Relaxed structures: R-3m RbLaS2(10-11) on F-43m GaAs(110)

4 cells of RbLaS2(10-11) on 6 of GaAs(110), with [01-1-1] along [1-10]; the film is strained by +3.4% and −1.1% in the plane and −0.4% along its normal. The learned potential PET-MAD placed the film on the substrate, for up to three pairs of terminations. DFT then relaxed up to 6 Å on each side of the interface, with the rest of the substrate held and the rest of the film rigid, and the same atoms of each slab alone.

The interface (72 As, 72 Ga, 20 La, 20 Rb and 40 S atoms), relaxed in r2SCAN+rVV10:
224
Lattice="-7.9899 0 0 -3.9949 -16.9491 0 0 0 56" pbc="T T F"
As -7.998 -15.72 7.169
As -4.003 -15.72 7.169
As -7.998 -10.071 7.169
As -4.003 -10.071 7.169
As -7.998 -4.421 7.169
As -4.003 -4.421 7.169
Ga -9.995 -14.528 7.838
Ga -6 -14.528 7.838
Ga -9.995 -8.879 7.838
Ga -6 -8.879 7.838
Ga -6 -3.229 7.838
Ga -2.005 -3.229 7.838
Ga -7.991 -16.934 9.323
Ga -3.996 -16.934 9.323
Ga -7.991 -11.285 9.323
Ga -3.996 -11.285 9.323
Ga -7.991 -5.635 9.323
Ga -3.996 -5.635 9.323
As -9.99 -12.703 9.423
As -5.995 -12.703 9.423
As -5.995 -7.053 9.423
As -2 -7.053 9.423
As -5.995 -1.403 9.423
As -2 -1.403 9.423
As -7.991 -15.562 11.389
As -3.996 -15.562 11.389
Ga -9.988 -14.138 11.42
Ga -5.992 -14.138 11.42
As -7.991 -9.912 11.389
As -3.996 -9.912 11.389
Ga -9.988 -8.489 11.42
Ga -5.993 -8.489 11.42
As -7.991 -4.263 11.389
As -3.996 -4.263 11.389
Ga -5.992 -2.839 11.42
Ga -1.998 -2.839 11.42
As -9.987 -12.712 13.402
As -5.992 -12.712 13.402
Ga -7.99 -11.299 13.402
Ga -3.995 -11.299 13.402
As -5.992 -7.062 13.402
As -1.998 -7.062 13.402
Ga -7.99 -5.65 13.402
Ga -3.995 -5.65 13.402
As -5.992 -1.412 13.402
As -1.998 -1.412 13.402
Ga -3.995 0 13.402
Ga 0 0 13.402
As -7.99 -15.537 15.399
As -3.995 -15.537 15.399
Ga -9.987 -14.124 15.399
Ga -5.992 -14.124 15.399
As -7.99 -9.887 15.399
As -3.995 -9.887 15.399
Ga -5.992 -8.475 15.399
Ga -1.998 -8.475 15.399
As -7.99 -4.237 15.399
As -3.995 -4.237 15.399
Ga -5.992 -2.825 15.399
Ga -1.998 -2.825 15.399
As -9.987 -12.712 17.397
As -5.992 -12.712 17.397
Ga -7.99 -11.299 17.397
Ga -3.995 -11.299 17.397
As -5.992 -7.062 17.397
As -1.998 -7.062 17.397
Ga -7.99 -5.65 17.397
Ga -3.995 -5.65 17.397
As -5.992 -1.412 17.397
As -1.998 -1.412 17.397
Ga -3.995 0 17.397
Ga 0 0 17.397
As -7.99 -15.537 19.394
As -3.995 -15.537 19.394
Ga -9.987 -14.124 19.394
Ga -5.992 -14.124 19.394
As -7.99 -9.887 19.394
As -3.995 -9.887 19.394
Ga -5.992 -8.475 19.394
Ga -1.998 -8.475 19.394
As -7.99 -4.237 19.394
As -3.995 -4.237 19.394
Ga -5.992 -2.825 19.394
Ga -1.998 -2.825 19.394
As -9.987 -12.712 21.392
As -5.992 -12.712 21.392
Ga -7.99 -11.299 21.392
Ga -3.995 -11.299 21.392
As -5.992 -7.062 21.392
As -1.998 -7.062 21.392
Ga -7.99 -5.65 21.392
Ga -3.995 -5.65 21.392
As -5.992 -1.412 21.392
As -1.998 -1.412 21.392
Ga -3.995 0 21.392
Ga 0 0 21.392
As -7.99 -15.537 23.389
As -3.995 -15.537 23.389
Ga -9.987 -14.124 23.389
Ga -5.992 -14.124 23.389
As -7.99 -9.887 23.389
As -3.995 -9.887 23.389
Ga -5.992 -8.475 23.389
Ga -1.998 -8.475 23.389
As -7.99 -4.237 23.389
As -3.995 -4.237 23.389
Ga -5.992 -2.825 23.389
Ga -1.998 -2.825 23.389
Ga -3.985 -0.093 25.279
As -10.006 -12.691 25.353
As -5.986 -12.678 25.366
Ga -8.007 -11.291 25.368
As -5.971 -7.076 25.41
Ga -7.992 -5.652 25.387
Ga -3.98 -5.633 25.401
As -6.005 -1.441 25.399
As -1.984 -1.45 25.401
Ga -7.994 -0.02 25.379
Ga -3.999 -11.249 25.45
As -2.01 -7.098 25.456
As -7.935 -15.526 27.154
Ga -9.973 -14.216 27.245
Ga -5.947 -14.123 27.33
As -3.991 -15.561 27.359
As -8.022 -9.833 27.374
Ga -5.964 -8.473 27.447
As -3.982 -4.21 27.406
As -8.002 -4.112 27.371
Ga -2.123 -8.479 27.547
Ga -5.926 -2.748 27.491
Ga -2.037 -2.717 27.522
As -4.032 -10.015 27.608
Ga -7.912 -11.828 28.698
Ga -8.119 -6.106 28.719
Ga -3.937 -0.203 28.861
As -9.818 -13.066 29.348
Ga -4.203 -5.697 29.327
Ga -3.938 -11.882 29.416
Ga -11.895 -16.796 29.48
As -6.072 -13.103 29.527
As -6.145 -7.161 29.488
As -5.934 -1.33 29.539
As -1.961 -1.319 29.62
As -2.105 -7.107 29.65
Rb -7.871 -3.652 30.93
Rb -6.43 -10.007 31.134
S -4.655 -4.227 31.137
S -11.571 -15.74 31.452
S -3.742 -11.771 31.746
S -4.331 -8.024 32.187
La -3.991 -1.644 32.277
La -9.559 -14.019 32.364
La -10.204 -9.672 32.644
La -2.981 -5.787 32.731
S -7.506 -15.936 33.176
S -8.18 -11.651 33.379
S -1.898 -3.114 33.49
S -8.772 -7.344 33.604
Rb -5.417 -13.431 33.844
Rb -0.258 -0.28 34.188
Rb -7.022 -4.665 34.357
Rb -6.08 -8.846 34.582
S -5.24 -1.797 34.911
S -10.359 -14.414 35.12
S -3.206 -10.154 35.255
S -4.207 -5.902 35.287
La -8.194 -16.149 36.013
La -9.124 -11.923 36.108
La -3.091 -3.397 36.146
La -2.074 -7.67 36.199
S -6.965 -13.622 37.08
S -7.964 -9.385 37.08
S -8.962 -5.147 37.08
S -1.971 -0.91 37.08
Rb -4.085 -15.02 37.944
Rb -5.084 -10.782 37.944
Rb -6.083 -6.545 37.944
Rb -7.081 -2.308 37.944
S -9.19 -16.42 38.805
S -10.189 -12.182 38.805
S -3.198 -7.945 38.805
S -4.196 -3.708 38.805
La -8.037 -13.88 39.772
La -9.036 -9.642 39.772
La -2.045 -5.405 39.772
La -3.044 -1.168 39.772
S -5.884 -15.576 40.737
S -6.883 -11.339 40.737
S -7.881 -7.102 40.737
S -0.89 -2.864 40.737
Rb -4.003 -12.736 41.601
Rb -5.001 -8.499 41.601
Rb -6 -4.262 41.601
Rb -6.999 -0.025 41.601
S -9.108 -14.136 42.462
S -10.106 -9.899 42.462
S -3.115 -5.662 42.462
S -4.114 -1.425 42.462
La -6.956 -15.834 43.429
La -7.955 -11.596 43.429
La -8.954 -7.359 43.429
La -1.963 -3.122 43.429
S -5.736 -13.29 44.321
S -6.738 -9.069 44.345
S -7.733 -4.816 44.321
S -0.745 -0.594 44.345
Rb -10.808 -14.736 45.287
Rb -4.816 -6.261 45.287
Rb -3.832 -10.385 45.356
Rb -5.829 -1.91 45.356
S -7.907 -16.114 46.116
S -1.914 -7.639 46.116
S -8.982 -11.857 46.159
S -2.99 -3.382 46.159
La -6.706 -13.557 46.915
La -8.703 -5.082 46.915
La -7.614 -9.264 46.987
La -1.622 -0.789 46.987
S -4.737 -15.26 47.925
S -6.734 -6.785 47.925
S -5.787 -11.145 47.971
S -7.785 -2.671 47.971
Rb -3.077 -12.628 48.839
Rb -5.074 -4.153 48.839

The strained slab of R-3m RbLaS2(10-11) alone (20 La, 20 Rb and 40 S atoms), relaxed in r2SCAN+rVV10:
80
Lattice="-7.9899 0 0 -3.9949 -16.9491 0 0 0 32" pbc="T T F"
Rb -5.975 -10.86 6.902
Rb -7.975 -2.386 6.904
S -10.315 -16.703 7.834
S -3.278 -12.339 7.788
S -4.322 -8.228 7.833
S -5.276 -3.864 7.789
La -9.431 -14.22 8.787
La -3.438 -5.745 8.787
La -2.348 -9.922 8.856
La -4.345 -1.448 8.857
S -8.053 -11.628 9.59
S -2.061 -3.153 9.59
S -7.15 -15.838 9.669
S -9.148 -7.363 9.668
Rb -5.232 -13.124 10.397
Rb -7.23 -4.647 10.398
Rb -6.244 -8.754 10.475
Rb -0.249 -0.274 10.48
S -10.316 -14.415 11.434
S -4.324 -5.94 11.434
S -3.315 -10.201 11.457
S -5.312 -1.727 11.458
La -9.088 -11.889 12.345
La -3.096 -3.415 12.345
La -8.113 -16.122 12.357
La -2.121 -7.647 12.357
S -6.964 -13.609 13.31
S -7.962 -9.372 13.31
S -8.961 -5.135 13.31
S -1.97 -0.897 13.31
Rb -4.084 -15.007 14.174
Rb -5.082 -10.769 14.174
Rb -6.081 -6.532 14.174
Rb -7.08 -2.295 14.174
S -9.189 -16.407 15.035
S -10.187 -12.169 15.035
S -3.196 -7.932 15.035
S -4.195 -3.695 15.035
La -8.036 -13.867 16.002
La -9.035 -9.629 16.002
La -2.043 -5.392 16.002
La -3.042 -1.155 16.002
S -5.883 -15.563 16.967
S -6.881 -11.326 16.967
S -7.88 -7.089 16.967
S -0.889 -2.851 16.967
Rb -4.001 -12.723 17.831
Rb -5 -8.486 17.831
Rb -5.999 -4.249 17.831
Rb -6.998 -0.012 17.831
S -9.106 -14.124 18.692
S -10.105 -9.886 18.692
S -3.114 -5.649 18.692
S -4.113 -1.412 18.692
La -6.955 -15.821 19.659
La -7.954 -11.584 19.659
La -8.952 -7.346 19.659
La -1.961 -3.109 19.659
S -5.734 -13.277 20.551
S -6.736 -9.056 20.575
S -7.732 -4.803 20.551
S -0.744 -0.581 20.575
Rb -10.807 -14.723 21.517
Rb -4.814 -6.248 21.517
Rb -3.83 -10.372 21.586
Rb -5.828 -1.897 21.586
S -7.905 -16.101 22.346
S -1.913 -7.626 22.346
S -8.981 -11.844 22.389
S -2.988 -3.369 22.389
La -6.705 -13.544 23.145
La -8.702 -5.069 23.145
La -7.613 -9.251 23.217
La -1.621 -0.776 23.217
S -4.735 -15.247 24.155
S -5.786 -11.133 24.201
S -6.733 -6.772 24.155
S -7.783 -2.658 24.201
Rb -3.075 -12.615 25.069
Rb -5.073 -4.14 25.069
